Relaxed crystal structures

PdRu2O4 (Ima2), relaxed in r2SCAN:
{"group": "Ima2", "cell": {"a": 6.358, "b": 7.735, "c": 6.454}, "sites": [["Pd", "4b", 0.25, 0.0813, 0], ["Ru", "4a", 0, 0, 0.4986], ["Ru", "4b", 0.25, 0.7374, 0.7698], ["O", "4b", 0.25, 0.001, 0.6984], ["O", "4b", 0.25, 0.0266, 0.3068], ["O", "8c", 0.046, 0.744, 0.5187]]}

PdRu2O4 (P2/m), relaxed in r2SCAN:
{"group": "P2/m", "cell": {"a": 5.68, "b": 2.737, "c": 6.424, "beta": 109}, "sites": [["Ru", "1a", 0, 0, 0], ["Ru", "1e", 0.5, 0.5, 0], ["Pd", "1g", 0.5, 0, 0.5], ["O", "2m", 0.3737, 0, 0.1731], ["O", "2n", 0.867, 0.5, 0.1587]]}

PdRu2O4 (P-1), relaxed in r2SCAN:
{"group": "P-1", "cell": {"a": 3.197, "b": 4.967, "c": 5.659, "alpha": 78, "beta": 71.41, "gamma": 79.01}, "sites": [["Ru", "1a", 0, 0, 0], ["Ru", "1e", 0.5, 0.5, 0], ["Pd", "1b", 0, 0, 0.5], ["O", "2i", 0.9469, 0.309, 0.1984], ["O", "2i", 0.4362, 0.8162, 0.1988]]}

PdRu2O4 (Pmn21), relaxed in r2SCAN:
{"group": "Pmn2_1", "cell": {"a": 3.027, "b": 11.993, "c": 4.581}, "sites": [["Pd", "2a", 0, 0.0072, 0.22], ["Ru", "2a", 0, 0.2168, 0.0872], ["Ru", "2a", 0.5, 0.4055, 0.591], ["O", "2a", 0.5, 0.1543, 0.8666], ["O", "2a", 0.5, 0.2797, 0.3162], ["O", "2a", 0, 0.339, 0.7967], ["O", "2a", 0, 0.4761, 0.3789]]}

PdRu2O4 (Pmn21), relaxed in r2SCAN:
{"group": "Pmn2_1", "cell": {"a": 3.095, "b": 56.967, "c": 4.48}, "sites": [["Pd", "2a", 0, 0.0005, 0.935], ["Pd", "2a", 0, 0.0382, 0.5247], ["Pd", "2a", 0.5, 0.0389, 0.0297], ["Pd", "2a", 0, 0.0791, 0.1346], ["Pd", "2a", 0.5, 0.0762, 0.6341], ["Ru", "2a", 0, 0.1232, -0.0911], ["Ru", "2a", 0.5, 0.1628, 0.4174], ["Ru", "2a", 0, 0.2026, -0.087], ["Ru", "2a", 0.5, 0.2424, 0.4142], ["Ru", "2a", 0, 0.2821, -0.0861], ["Ru", "2a", 0.5, 0.3218, 0.414], ["Ru", "2a", 0, 0.3615, -0.0861], ["Ru", "2a", 0.5, 0.4012, 0.4142], ["Ru", "2a", 0, 0.4408, -0.0859], ["Ru", "2a", 0.5, 0.4803, 0.414], ["O", "2a", 0.5, 0.1107, 0.693], ["O", "2a", 0.5, 0.1366, 0.1332], ["O", "2a", 0, 0.1488, 0.6234], ["O", "2a", 0, 0.1779, 0.2107], ["O", "2a", 0.5, 0.1876, 0.7114], ["O", "2a", 0.5, 0.218, 0.1133], ["O", "2a", 0, 0.227, 0.6135], ["O", "2a", 0, 0.2578, 0.2159], ["O", "2a", 0.5, 0.2666, 0.7159], ["O", "2a", 0.5, 0.2975, 0.1113], ["O", "2a", 0, 0.3063, 0.6113], ["O", "2a", 0, 0.3373, 0.2165], ["O", "2a", 0.5, 0.346, 0.7165], ["O", "2a", 0.5, 0.377, 0.1114], ["O", "2a", 0, 0.3857, 0.6117], ["O", "2a", 0, 0.4167, 0.2172], ["O", "2a", 0.5, 0.4254, 0.7168], ["O", "2a", 0.5, 0.4562, 0.1106], ["O", "2a", 0, 0.465, 0.6109], ["O", "2a", 0, 0.4956, 0.2174]]}

PdRu2O4 (Pm), relaxed in r2SCAN:
{"group": "Pm", "cell": {"a": 4.478, "b": 3.087, "c": 17.196, "beta": 81.86}, "sites": [["Ru", "1a", 0, 0, 0], ["Ru", "1b", 0.426, 0.5, 0.1331], ["Ru", "1b", 0.574, 0.5, 0.8672], ["Ru", "1a", 0.8593, 0, 0.2658], ["Ru", "1a", 0.1401, 0, 0.733], ["Ru", "1b", 0.252, 0.5, 0.4033], ["Pd", "1a", 0.7674, 0, 0.4561], ["Pd", "1b", 0.7322, 0.5, 0.5928], ["Pd", "1a", 0.2121, 0, 0.5382], ["O", "1b", 0.173, 0.5, 0.0512], ["O", "1b", 0.8264, 0.5, 0.9492], ["O", "1a", 0.6559, 0, 0.0822], ["O", "1a", 0.3437, 0, 0.9178], ["O", "1a", 0.1973, 0, 0.1836], ["O", "1a", 0.8034, 0, 0.8181], ["O", "1b", 0.6781, 0.5, 0.2164], ["O", "1b", 0.3258, 0.5, 0.783], ["O", "1b", 0.0384, 0.5, 0.3149], ["O", "1b", 0.9512, 0.5, 0.6909], ["O", "1a", 0.5211, 0, 0.3567], ["O", "1a", 0.4348, 0, 0.64]]}

Pd4Ru5O12 (P2/m), relaxed in r2SCAN:
{"group": "P2/m", "cell": {"a": 4.471, "b": 3.101, "c": 17.18, "beta": 96.22}, "sites": [["Pd", "2m", 0.2413, 0, 0.4574], ["Pd", "2n", 0.3491, 0.5, 0.5962], ["Ru", "1a", 0, 0, 0], ["Ru", "2m", 0.1147, 0, 0.266], ["Ru", "2n", 0.4477, 0.5, 0.8677], ["O", "2m", 0.09, 0, 0.6408], ["O", "2m", 0.2651, 0, 0.9179], ["O", "2m", 0.3684, 0, 0.1808], ["O", "2n", 0.1191, 0.5, 0.7836], ["O", "2n", 0.222, 0.5, 0.0504], ["O", "2n", 0.3471, 0.5, 0.3065]]}

PdRu2O4 (Pm), relaxed in r2SCAN:
{"group": "Pm", "cell": {"a": 4.462, "b": 3.098, "c": 62.35, "beta": 92}, "sites": [["Ru", "1a", 0, 0, 0], ["Ru", "1b", 0.5177, 0.5, 0.0364], ["Ru", "1a", 0.0355, 0, 0.0728], ["Ru", "1b", 0.5533, 0.5, 0.1092], ["Ru", "1a", 0.0711, 0, 0.1456], ["Ru", "1b", 0.589, 0.5, 0.182], ["Ru", "1a", 0.1064, 0, 0.2184], ["Ru", "1b", 0.6245, 0.5, 0.2548], ["Ru", "1a", 0.1425, 0, 0.2912], ["Ru", "1b", 0.6589, 0.5, 0.3276], ["Ru", "1a", 0.1823, 0, 0.3639], ["Ru", "1b", 0.6686, 0.5, 0.4016], ["Ru", "1a", 0.8181, 0, 0.6356], ["Ru", "1b", 0.342, 0.5, 0.6724], ["Ru", "1a", 0.8576, 0, 0.7088], ["Ru", "1b", 0.3754, 0.5, 0.7452], ["Ru", "1a", 0.8934, 0, 0.7816], ["Ru", "1b", 0.4111, 0.5, 0.818], ["Ru", "1a", 0.9289, 0, 0.8544], ["Ru", "1b", 0.4467, 0.5, 0.8908], ["Ru", "1a", 0.9644, 0, 0.9272], ["Ru", "1b", 0.4822, 0.5, 0.9636], ["Pd", "1a", 0.2059, 0, 0.4153], ["Pd", "1a", 0.7041, 0, 0.4395], ["Pd", "1b", 0.2126, 0.5, 0.4503], ["Pd", "1b", 0.724, 0.5, 0.4769], ["Pd", "1a", 0.228, 0, 0.4854], ["Pd", "1a", 0.7441, 0, 0.5128], ["Pd", "1b", 0.2479, 0.5, 0.5213], ["Pd", "1b", 0.7616, 0.5, 0.5481], ["Pd", "1a", 0.2687, 0, 0.5579], ["Pd", "1a", 0.7675, 0, 0.5835], ["Pd", "1b", 0.3246, 0.5, 0.5971], ["O", "1b", 0.2051, 0.5, 0.0141], ["O", "1a", 0.709, 0, 0.0223], ["O", "1a", 0.3264, 0, 0.0505], ["O", "1b", 0.8304, 0.5, 0.0587], ["O", "1b", 0.2407, 0.5, 0.0869], ["O", "1a", 0.7447, 0, 0.0951], ["O", "1a", 0.362, 0, 0.1233], ["O", "1b", 0.866, 0.5, 0.1315], ["O", "1b", 0.2761, 0.5, 0.1597], ["O", "1a", 0.7801, 0, 0.1679], ["O", "1a", 0.3975, 0, 0.1961], ["O", "1b", 0.9015, 0.5, 0.2043], ["O", "1b", 0.312, 0.5, 0.2325], ["O", "1a", 0.816, 0, 0.2407], ["O", "1a", 0.4321, 0, 0.2689], ["O", "1b", 0.9363, 0.5, 0.2772], ["O", "1b", 0.3491, 0.5, 0.3053], ["O", "1a", 0.8531, 0, 0.3137], ["O", "1a", 0.4663, 0, 0.3415], ["O", "1b", 0.9686, 0.5, 0.3503], ["O", "1b", 0.3913, 0.5, 0.3775], ["O", "1a", 0.899, 0, 0.3884], ["O", "1a", 0.0526, 0, 0.6105], ["O", "1b", 0.5983, 0.5, 0.6244], ["O", "1b", 0.0366, 0.5, 0.6494], ["O", "1a", 0.5394, 0, 0.6591], ["O", "1a", 0.1463, 0, 0.6863], ["O", "1b", 0.65, 0.5, 0.6949], ["O", "1b", 0.0641, 0.5, 0.7228], ["O", "1a", 0.568, 0, 0.7311], ["O", "1a", 0.1837, 0, 0.7593], ["O", "1b", 0.6878, 0.5, 0.7675], ["O", "1b", 0.0985, 0.5, 0.7957], ["O", "1a", 0.6025, 0, 0.8039], ["O", "1a", 0.22, 0, 0.8321], ["O", "1b", 0.724, 0.5, 0.8403], ["O", "1b", 0.134, 0.5, 0.8685], ["O", "1a", 0.6379, 0, 0.8767], ["O", "1a", 0.2553, 0, 0.9049], ["O", "1b", 0.7593, 0.5, 0.9131], ["O", "1b", 0.1695, 0.5, 0.9413], ["O", "1a", 0.6736, 0, 0.9495], ["O", "1a", 0.2909, 0, 0.9777], ["O", "1b", 0.7949, 0.5, 0.9859]]}

PdRu2O4 (P21/c), relaxed in r2SCAN:
{"group": "P2_1/a", "cell": {"a": 5.439, "b": 4.554, "c": 12.922, "beta": 82.58}, "sites": [["Pd", "4e", 0.8896, 0.2575, 0.977], ["Ru", "4e", 0.9023, 0.5024, 0.8006], ["Ru", "4e", 0.3054, 0.4993, 0.6001], ["O", "4e", 0.1082, 0.7999, 0.853], ["O", "4e", 0.7227, 0.195, 0.7383], ["O", "4e", 0.4936, 0.8079, 0.6563], ["O", "4e", 0.1233, 0.1905, 0.5391]]}

PdRu2O4 (P1), relaxed in r2SCAN:
{"group": "P1", "cell": {"a": 3.175, "b": 5.003, "c": 5.67, "alpha": 79.32, "beta": 71.94, "gamma": 80.95}, "sites": [["Ru", "1a", 0.02, 0.98, 0], ["Ru", "1a", 0.4596, 0.5198, -0.0086], ["Pd", "1a", -0.018, 0.0178, 0.4961], ["O", "1a", 0.9134, 0.3108, 0.1766], ["O", "1a", 0.0351, 0.6929, 0.7882], ["O", "1a", 0.4338, 0.8118, 0.2034], ["O", "1a", 0.577, 0.1831, 0.8136]]}

PdRu2O4 (P-1), relaxed in r2SCAN+U:
{"group": "P-1", "cell": {"a": 3.2, "b": 5.193, "c": 5.387, "alpha": 97.38, "beta": 105.77, "gamma": 96.89}, "sites": [["Pd", "1a", 0, 0, 0], ["Ru", "1f", 0.5, 0, 0.5], ["Ru", "1g", 0, 0.5, 0.5], ["O", "2i", 0.119, 0.1893, 0.7016], ["O", "2i", 0.3718, 0.3031, 0.2992]]}

PdRu2O4 (P21/c), relaxed in r2SCAN:
{"group": "P2_1/c", "cell": {"a": 25.373, "b": 4.561, "c": 5.463, "beta": 93.93}, "sites": [["Pd", "4e", 0.0409, 0.2465, 0.2625], ["Pd", "4e", 0.0536, 0.7454, 0.5152], ["Ru", "4e", 0.1484, 0.0006, 0.0366], ["Ru", "4e", 0.2488, 0.5013, 0.2365], ["Ru", "4e", 0.3494, 0.0001, 0.4417], ["Ru", "4e", 0.4498, 0.5, 0.647], ["O", "4e", 0.1212, 0.2115, 0.3028], ["O", "4e", 0.179, 0.6985, 0.2497], ["O", "4e", 0.2193, 0.1936, 0.0217], ["O", "4e", 0.2793, 0.6933, 0.9488], ["O", "4e", 0.3192, 0.1924, 0.7289], ["O", "4e", 0.3795, 0.6934, 0.6541], ["O", "4e", 0.4197, 0.194, 0.434], ["O", "4e", 0.4799, 0.6938, 0.3603]]}
